Relaxed structures: NiSi on InGaAs2(110)

The contact is strained to fit the semiconductor's face, in one or more orientations, and the learned potential PET-MAD chose the terminations. DFT then relaxed each cell, with the semiconductor's middle held.

A periodic cell with two interfaces (As39Ga18In21Ni48Si40), relaxed in r2SCAN:
166
Lattice="0 5.9201 0 -12.4624 0 0 -0.5505 2.9473 41.3863" pbc="T T T"
As -10.385 1.363 1.038
As -6.231 1.363 1.038
As -2.077 1.363 1.038
Ga -12.462 5.92 1.038
Ga -8.308 5.92 1.038
Ga -4.154 5.92 1.038
In -10.385 2.96 3.116
In -6.231 2.96 3.116
In -2.077 2.96 3.116
As -12.462 4.557 3.116
As -8.308 4.557 3.116
As -4.154 4.557 3.116
As -10.385 1.363 5.193
As -6.231 1.363 5.193
As -2.077 1.363 5.193
Ga -12.462 5.92 5.193
Ga -8.308 5.92 5.193
Ga -4.154 5.92 5.193
In -6.23 3.004 7.213
As -8.332 4.514 7.219
As -4.132 4.516 7.221
In -10.433 2.938 7.303
In -2.035 2.937 7.307
As -12.466 4.583 7.32
Ga -8.257 5.924 9.214
Ga -4.206 5.917 9.225
As -6.229 1.428 9.262
As -10.371 1.284 9.35
As -2.106 1.293 9.368
Ga -12.475 5.812 9.53
As -12.503 4.289 11.581
As -8.068 5.205 11.608
As -4.393 5.198 11.633
In -9.774 2.239 11.694
In -2.712 2.212 11.729
In -6.221 2.335 11.74
Ni -6.236 5.816 13.018
Ni -8.014 3.539 13.152
Ni -4.458 3.54 13.198
Ni -9.608 5.856 13.188
Ni -11.086 3.65 13.329
Ni -12.489 5.827 13.289
Ni -2.901 5.862 13.253
Ni -1.446 3.655 13.371
Si -7.898 1.29 13.871
Si -4.605 1.292 13.935
Si -11.051 1.438 14.036
Si -1.445 1.441 14.084
Si -6.252 4.241 14.615
Si -9.449 4.285 14.783
Si -3.052 4.291 14.855
Si -12.476 4.377 14.945
Ni -7.791 2.857 15.634
Ni -6.275 6.492 15.561
Ni -4.724 2.873 15.681
Ni -9.387 6.537 15.665
Ni -3.093 6.53 15.734
Ni -10.978 2.891 15.826
Ni -12.461 6.553 15.834
Ni -1.499 2.906 15.875
Si -7.808 5.107 16.601
Si -4.734 5.139 16.647
Si -10.868 5.152 16.762
Si -1.571 5.174 16.819
Si -6.288 2.146 17.279
Si -9.328 2.162 17.315
Si -3.169 2.186 17.376
Si -12.433 2.18 17.5
Ni -7.829 3.587 18.331
Ni -4.761 3.57 18.328
Ni -9.303 5.857 18.324
Ni -6.31 5.858 18.275
Ni -3.196 5.87 18.331
Ni -10.823 3.574 18.41
Ni -1.576 3.552 18.414
Ni -12.408 5.866 18.385
Si -7.823 1.386 19.276
Si -1.559 7.23 19.337
Si -10.842 7.269 19.346
Si -4.76 7.259 19.281
Si -12.407 4.298 20.027
Si -9.342 4.344 20.032
Si -6.324 4.309 19.962
Si -3.146 4.269 19.971
Ni -4.759 2.904 20.924
Ni -6.343 6.532 20.898
Ni -3.128 6.51 20.894
Ni -10.857 2.896 21.033
Ni -7.861 2.895 20.985
Ni -1.508 2.908 20.977
Ni -12.406 6.527 20.979
Ni -9.335 6.544 20.976
Si -4.733 5.136 21.809
Si -1.535 5.142 21.932
Si -10.878 5.103 22.027
Si -7.837 5.118 21.994
Si -6.297 2.186 22.548
Si -3.132 2.208 22.489
Si -9.358 2.142 22.706
Si -12.433 2.175 22.661
Ni -3.203 5.858 23.434
Ni -4.703 3.586 23.475
Ni -6.187 5.843 23.482
Ni -7.779 3.569 23.642
Ni -1.611 3.563 23.574
Ni -12.44 5.826 23.626
Ni -10.89 3.525 23.746
Ni -9.376 5.81 23.673
Si -4.688 7.328 24.364
Si -7.717 7.235 24.524
Si -1.65 7.242 24.453
Si -10.914 7.194 24.692
Si -3.257 4.391 25.225
Si -6.115 4.386 25.271
Si -12.559 4.243 25.372
Si -9.268 4.243 25.435
Ni -3.256 6.605 25.937
Ni -4.677 2.855 26.021
Ni -6.079 6.599 25.978
Ni -7.564 2.885 26.119
Ni -1.799 2.891 26.054
Ni -12.705 6.491 26.109
Ni -9.154 6.49 26.154
Ni -10.926 2.846 26.291
In -7.396 5.188 27.611
In -1.985 5.16 27.576
In -10.944 5.284 27.571
As -12.771 2.228 27.676
As -9.098 2.231 27.704
As -4.661 7.232 27.727
Ga -4.691 2.846 29.766
As -2.591 4.237 29.934
As -6.799 4.23 29.952
Ga -8.915 2.949 30.101
Ga -0.487 2.942 30.09
As -10.935 4.385 30.053
In -6.739 5.895 31.987
In -2.661 5.894 31.979
As -4.7 7.528 31.97
In -10.935 5.938 32.126
As -8.84 7.464 32.102
As -0.564 7.466 32.099
Ga -4.702 2.934 34.096
Ga -8.833 2.954 34.134
Ga -0.573 2.955 34.133
As -10.934 4.28 34.139
As -6.763 4.321 34.098
As -2.641 4.322 34.095
In -10.936 5.907 36.194
In -6.782 5.907 36.194
In -2.628 5.907 36.194
As -8.859 7.505 36.194
As -4.705 7.505 36.194
As -0.551 7.505 36.194
Ga -8.859 2.947 38.271
Ga -4.705 2.947 38.271
Ga -0.551 2.947 38.271
As -10.936 4.31 38.271
As -6.782 4.31 38.271
As -2.628 4.31 38.271
In -10.936 5.907 40.348
In -6.782 5.907 40.348
In -2.628 5.907 40.348
As -8.859 7.505 40.348
As -4.705 7.505 40.348
As -0.551 7.505 40.348

A periodic cell with two interfaces (As36Ga18In18Ni45Si40), relaxed in r2SCAN:
157
Lattice="0 5.9201 0 -12.4624 0 0 -0.5179 -0.2101 38.8686" pbc="T T T"
Ga -12.462 0 1.038
Ga -8.308 0 1.038
Ga -4.154 0 1.038
As -10.385 1.363 1.038
As -6.231 1.363 1.038
As -2.077 1.363 1.038
In -10.385 2.96 3.116
In -6.231 2.96 3.116
In -2.077 2.96 3.116
As -12.462 4.557 3.116
As -8.308 4.557 3.116
As -4.154 4.557 3.116
Ga -12.462 0 5.193
Ga -8.308 0 5.193
Ga -4.154 0 5.193
As -10.385 1.363 5.193
As -6.231 1.363 5.193
As -2.077 1.363 5.193
As -4.136 4.534 7.214
In -10.399 2.933 7.305
In -2.052 2.948 7.29
In -6.238 2.974 7.265
As -8.324 4.539 7.266
As -12.461 4.558 7.255
Ga -4.107 0.051 9.194
Ga -12.51 -0.018 9.333
As -6.227 1.32 9.303
As -10.403 1.312 9.377
As -2.075 1.433 9.426
Ga -8.329 5.861 9.358
As -4.116 4.608 11.241
As -12.517 4.526 11.4
In -6.096 2.642 11.545
In -10.568 2.731 11.592
As -8.334 4.723 11.66
In -2.114 2.792 11.767
Ni -6.087 5.07 12.518
Ni -8.341 2.651 12.976
Ni -11.378 5.715 13.012
Si -4.193 0.166 13.181
Si -9.205 0.518 13.209
Si -0.402 1.251 13.534
Si -6.798 1.108 13.676
Ni -2.516 1.445 13.926
Ni -10.794 2.002 14.129
Ni -4.806 2.117 14.244
Ni -1.277 5.007 14.165
Ni -7.69 4.967 14.319
Si -11.634 4.139 14.552
Si -5.448 4.268 14.571
Si -2.958 3.513 14.831
Si -9.191 3.408 14.966
Ni -10.014 5.634 15.313
Ni -0.7 2.699 15.405
Ni -3.731 5.661 15.448
Ni -6.962 2.663 15.468
Si -1.471 0.495 15.88
Si -7.783 0.455 16.03
Si -11.459 1.302 16.247
Si -5.252 1.287 16.306
Ni -2.98 2.04 16.691
Ni -12.277 4.98 16.706
Ni -6.048 4.98 16.746
Ni -9.204 2.035 16.82
Si -3.783 4.23 17.242
Si -10.025 4.302 17.24
Si -7.501 3.425 17.635
Si -1.259 3.391 17.57
Ni -2.108 5.659 18.021
Ni -11.446 2.686 18.125
Ni -5.242 2.703 18.152
Ni -8.301 5.644 18.186
Si -12.311 0.45 18.553
Si -6.063 0.475 18.602
Si -3.531 1.303 18.904
Si -9.794 1.27 18.956
Ni -10.623 4.989 19.399
Ni -4.369 4.996 19.433
Ni -7.544 2.033 19.497
Ni -1.262 2.026 19.459
Si -2.115 4.249 19.861
Si -8.375 4.224 19.976
Si -12.072 3.443 20.264
Si -5.847 3.435 20.313
Ni -3.598 2.706 20.735
Ni -0.43 5.639 20.721
Ni -6.698 5.658 20.731
Ni -9.848 2.668 20.765
Si -10.635 0.422 21.276
Si -4.439 0.493 21.267
Si -1.902 1.298 21.594
Si -8.119 1.325 21.668
Ni -12.12 1.995 22.048
Ni -2.728 5.001 21.993
Ni -8.932 4.967 22.135
Ni -5.859 2.056 22.181
Si -0.45 4.248 22.578
Si -6.661 4.303 22.628
Si -10.394 3.349 22.95
Si -4.138 3.471 22.923
Ni -11.209 5.61 23.442
Ni -8.107 2.718 23.526
Ni -1.872 2.677 23.465
Ni -4.952 5.72 23.495
Si -8.991 0.507 23.901
Si -2.69 0.454 23.896
Si -12.697 1.211 24.235
Si -6.38 1.368 24.447
Ni -4.175 2.093 24.687
Ni -1 4.939 24.725
Ni -7.307 5.068 24.659
Ni -10.506 1.979 24.839
Si -11.319 4.129 25.239
Si -4.922 4.316 25.29
Si -8.802 3.543 25.629
Si -2.528 3.464 25.587
Ni -8.17 1.384 25.876
Ni -0.364 2.656 25.944
Ni -9.784 5.558 25.859
Ni -3.167 5.609 25.999
Ni -6.553 3.121 26.064
As -11.181 1.183 27.045
As -2.399 1.646 27.133
Ga -0.698 5.46 27.112
Ga -7.921 5.253 27.345
As -6.513 1.408 27.636
Ga -4.929 5.439 27.576
In -10.913 2.727 29.245
As -0.526 4.396 29.422
In -2.594 2.783 29.511
As -8.84 4.37 29.506
As -4.708 4.306 29.716
In -6.827 2.777 29.826
As -10.912 1.228 31.492
As -2.559 1.164 31.577
Ga -8.891 5.706 31.601
Ga -0.48 5.708 31.556
As -6.765 1.053 31.72
Ga -4.626 5.748 31.665
In -10.903 2.75 33.676
In -6.749 2.75 33.676
In -2.595 2.75 33.676
As -8.826 4.347 33.676
As -4.672 4.347 33.676
As -0.518 4.347 33.676
As -10.903 1.153 35.753
As -6.749 1.153 35.753
As -2.595 1.153 35.753
Ga -8.826 5.71 35.753
Ga -4.672 5.71 35.753
Ga -0.518 5.71 35.753
In -10.903 2.75 37.83
In -6.749 2.75 37.83
In -2.595 2.75 37.83
As -8.826 4.347 37.83
As -4.672 4.347 37.83
As -0.518 4.347 37.83

A periodic cell with two interfaces (As26Ga14In12Ni30Si24), relaxed in r2SCAN:
106
Lattice="0 5.9201 0 -8.3083 0 0 -1.4221 1.964 39.5123" pbc="T T T"
As -6.231 1.363 1.038
As -2.077 1.363 1.038
Ga -8.308 5.92 1.038
Ga -4.154 5.92 1.038
In -6.231 2.96 3.116
In -2.077 2.96 3.116
As -8.308 4.557 3.116
As -4.154 4.557 3.116
As -6.231 1.363 5.193
As -2.077 1.363 5.193
Ga -8.308 5.92 5.193
Ga -4.154 5.92 5.193
As -8.296 4.531 7.223
In -6.21 2.932 7.307
In -2.104 2.978 7.267
As -4.17 4.571 7.289
Ga -8.328 5.949 9.231
As -2.1 1.346 9.321
As -6.222 1.336 9.416
Ga -4.147 5.872 9.417
As -8.348 4.564 11.206
In -2.084 2.927 11.397
In -6.227 3.038 11.415
As -4.114 4.563 11.552
Ga -8.49 5.5 13.469
As -1.659 1.654 13.728
As -6.656 2.858 14.068
Ga -4.192 5.13 14.08
Ni -0.59 3.468 14.836
Ni -3.646 1.424 14.896
Ni -6.522 5.118 14.895
Ni -7.883 1.277 15.347
Ni -2.051 5.503 15.275
Ni -4.962 3.319 15.576
Si -2.688 3.34 15.797
Si -5.639 1.081 15.953
Si -8.289 5.073 16.228
Si -8.66 2.669 17.006
Si -3.138 6.614 16.95
Si -5.915 4.624 17.097
Ni -3.665 4.405 17.618
Ni -6.432 2.406 17.693
Ni -0.914 6.435 17.661
Ni -2.305 2.446 18.215
Ni -5.028 6.387 18.282
Ni -7.833 4.397 18.393
Si -4.528 2.69 18.884
Si -1.783 4.662 18.873
Si -7.291 6.628 18.918
Si -1.398 1.16 19.834
Si -6.91 3.064 19.923
Si -4.133 5.076 19.864
Ni -3.63 1.382 20.48
Ni -0.872 3.347 20.455
Ni -6.381 5.312 20.489
Ni -7.818 1.34 21.136
Ni -4.997 3.351 21.134
Ni -2.219 5.354 21.116
Si -5.543 1.133 21.738
Si -2.774 3.143 21.734
Si -8.282 5.03 21.712
Si -8.694 2.684 22.692
Si -5.911 4.659 22.725
Si -3.17 6.632 22.712
Ni -0.916 6.373 23.216
Ni -6.429 2.433 23.318
Ni -3.692 4.423 23.371
Ni -2.318 2.483 23.924
Ni -7.821 4.378 23.924
Ni -5.046 6.389 23.98
Si -7.302 6.595 24.505
Si -4.541 2.683 24.641
Si -1.747 4.642 24.582
Si -1.388 7.047 25.368
Si -7.039 3.052 25.66
Si -4.084 5.287 25.782
Ni -6.358 5.3 26.036
Ni -0.972 3.252 26.239
Ni -3.472 1.534 26.297
Ni -5.048 3.393 26.701
Ni -7.929 7.091 26.702
Ni -1.995 5.431 26.753
As -8.061 4.826 27.533
Ga -5.596 7.109 27.521
As -3.062 3.62 27.864
Ga -1.603 1.547 28.112
As -5.536 6.543 30.044
In -3.504 4.911 30.186
In -7.637 5.003 30.182
As -1.448 6.536 30.373
Ga -5.57 1.916 32.193
As -7.633 3.323 32.197
Ga -1.433 2.026 32.323
As -3.525 3.318 32.253
In -7.653 4.924 34.32
In -3.499 4.924 34.32
As -5.576 6.521 34.32
As -1.422 6.521 34.32
Ga -5.576 1.964 36.397
Ga -1.422 1.964 36.397
As -7.653 3.327 36.397
As -3.499 3.327 36.397
In -7.653 4.924 38.474
In -3.499 4.924 38.474
As -5.576 6.521 38.474
As -1.422 6.521 38.474

A periodic cell with two interfaces (As39Ga19In21Ni46Si40), relaxed in r2SCAN:
165
Lattice="4.1541 5.9201 0 -8.3083 5.9201 0 -3.0642 1.0753 40.9762" pbc="T T T"
Ga -8.308 5.92 1.038
Ga -4.154 5.92 1.038
Ga 0 5.92 1.038
As -6.231 7.283 1.038
As -2.077 7.283 1.038
As 2.077 7.283 1.038
In -2.077 2.96 3.116
As -4.154 4.557 3.116
As 0 4.557 3.116
In -6.231 8.88 3.116
In -2.077 8.88 3.116
As -4.154 10.477 3.116
As -2.077 1.363 5.193
Ga -8.308 5.92 5.193
Ga -4.154 5.92 5.193
Ga 0 5.92 5.193
As -6.231 7.283 5.193
As -2.077 7.283 5.193
As -4.115 4.506 7.186
As 0.003 4.585 7.233
In -2.026 2.927 7.319
In -6.266 8.89 7.271
In -2.07 8.908 7.261
As -4.184 10.461 7.271
Ga -4.195 5.951 9.139
Ga 0.12 5.941 9.287
As -6.34 7.172 9.266
As -2.04 7.247 9.311
Ga -8.437 5.809 9.412
As -2.056 1.466 9.495
As 0.156 4.53 11.28
As -3.883 5.361 11.49
In -2.217 8.716 11.537
As -4.362 10.329 11.515
Ga -6.096 7.677 11.605
Ni -1.663 6.07 11.663
In -1.99 2.854 11.825
Ni -6.383 9.712 12.714
Ni -4.315 3.638 12.918
Ni -5.466 6.011 13.138
Ni 0.622 5.959 13.114
Si -7.785 5.85 13.445
Si -1.57 5.843 13.841
Ni -1.24 1.398 13.973
Si 0.199 3.117 14.076
Ni -3.361 7.274 14.083
Si -5.668 7.995 14.149
Si 0.535 7.869 14.238
Si -1.921 8.986 14.208
Ni -4.264 9.724 14.391
Ni -2.166 3.719 14.471
Si 2.213 5.225 14.544
Si -4.008 5.111 14.657
Ni -6.378 5.005 15.279
Ni -0.123 4.975 15.395
Ni -7.42 7.328 15.524
Ni -1.23 7.292 15.663
Si -1.445 1.257 16.24
Si -3.541 7.127 16.318
Ni -5.362 8.542 16.517
Ni -3.285 2.608 16.565
Si -3.962 10.305 16.613
Si -1.893 4.367 16.7
Si 0.618 3.276 16.755
Si -1.491 9.242 16.774
Ni -4.221 5.021 16.946
Ni -6.275 10.959 16.859
Si -6.04 6.431 17.123
Si 0.216 6.419 17.209
Ni -8.338 6.302 17.812
Ni -2.122 6.269 17.903
Ni -1.143 2.682 18.124
Ni -3.229 8.613 18.113
Si -3.456 2.53 18.848
Si -5.539 8.452 18.79
Ni 0.958 3.948 19.034
Ni -5.28 3.929 19.074
Si -3.866 5.644 19.231
Si -5.957 11.633 19.157
Si -3.471 10.535 19.264
Si -1.393 4.579 19.356
Ni -6.217 6.344 19.417
Ni 0.004 6.338 19.499
Si -8.033 7.746 19.682
Si -1.815 7.745 19.716
Ni -2.035 1.674 20.417
Ni -4.118 7.571 20.363
Ni -5.226 9.93 20.589
Ni -3.147 3.979 20.712
Si -7.554 9.79 21.311
Si -5.464 3.827 21.361
Ni -7.282 5.253 21.546
Ni -1.057 5.238 21.66
Si -5.868 6.964 21.694
Si 0.351 6.99 21.774
Si -5.459 11.816 21.828
Si -3.379 5.895 21.902
Ni -1.999 7.646 22.016
Ni -8.222 7.674 21.96
Si -3.801 9.068 22.143
Si -1.732 3.124 22.324
Ni -6.104 8.91 22.814
Ni -4.066 2.96 22.965
Ni -5.144 5.262 23.166
Ni 1.081 5.291 23.178
Si -7.499 5.155 23.84
Si -1.201 5.103 24.015
Ni -9.296 6.543 24.06
Ni -3.07 6.48 24.178
Si -5.374 7.23 24.221
Si -7.88 8.352 24.253
Si 0.793 7.189 24.443
Si -1.655 8.238 24.379
Ni -3.932 8.916 24.387
Ni -1.923 2.994 24.638
Si -5.733 10.327 24.649
Si -3.785 4.375 24.857
Ni -6.081 4.309 25.358
Ni 0.388 4.303 25.496
Ni -7.111 6.667 25.565
Ni -0.893 6.578 25.85
Ni -4.702 6.187 26.158
In -9.396 6.69 26.626
In -5.531 8.65 26.765
In -1.612 3.78 27.157
In -1.064 8.767 27.188
As 0.708 5.777 27.41
As -2.791 6.131 27.399
As -6.554 5.529 27.488
As -9.345 8.206 29.4
As -5.125 8.457 29.431
Ga -7.098 6.955 29.555
Ga -3.033 7.095 29.643
Ga 0.988 6.882 29.694
As -0.928 8.411 29.745
In -1.032 3.934 31.519
In -5.129 9.973 31.576
In -5.126 4.179 31.711
As -7.24 5.684 31.665
As -3.013 5.671 31.658
As -7.263 11.452 31.712
Ga -7.224 7.029 33.732
Ga -3.042 7.011 33.728
Ga 1.073 6.985 33.722
As -9.32 8.357 33.683
As -5.125 8.372 33.671
As -0.977 8.383 33.7
In -5.141 4.035 35.784
In -0.987 4.035 35.784
As -7.218 5.633 35.784
As -3.064 5.633 35.784
In -5.141 9.955 35.784
As -7.218 11.553 35.784
Ga -7.218 6.995 37.861
Ga -3.064 6.995 37.861
Ga 1.09 6.995 37.861
As -9.295 8.358 37.861
As -5.141 8.358 37.861
As -0.987 8.358 37.861
In -5.141 4.035 39.938
In -0.987 4.035 39.938
As -7.218 5.633 39.938
As -3.064 5.633 39.938
In -5.141 9.955 39.938
As -7.218 11.553 39.938
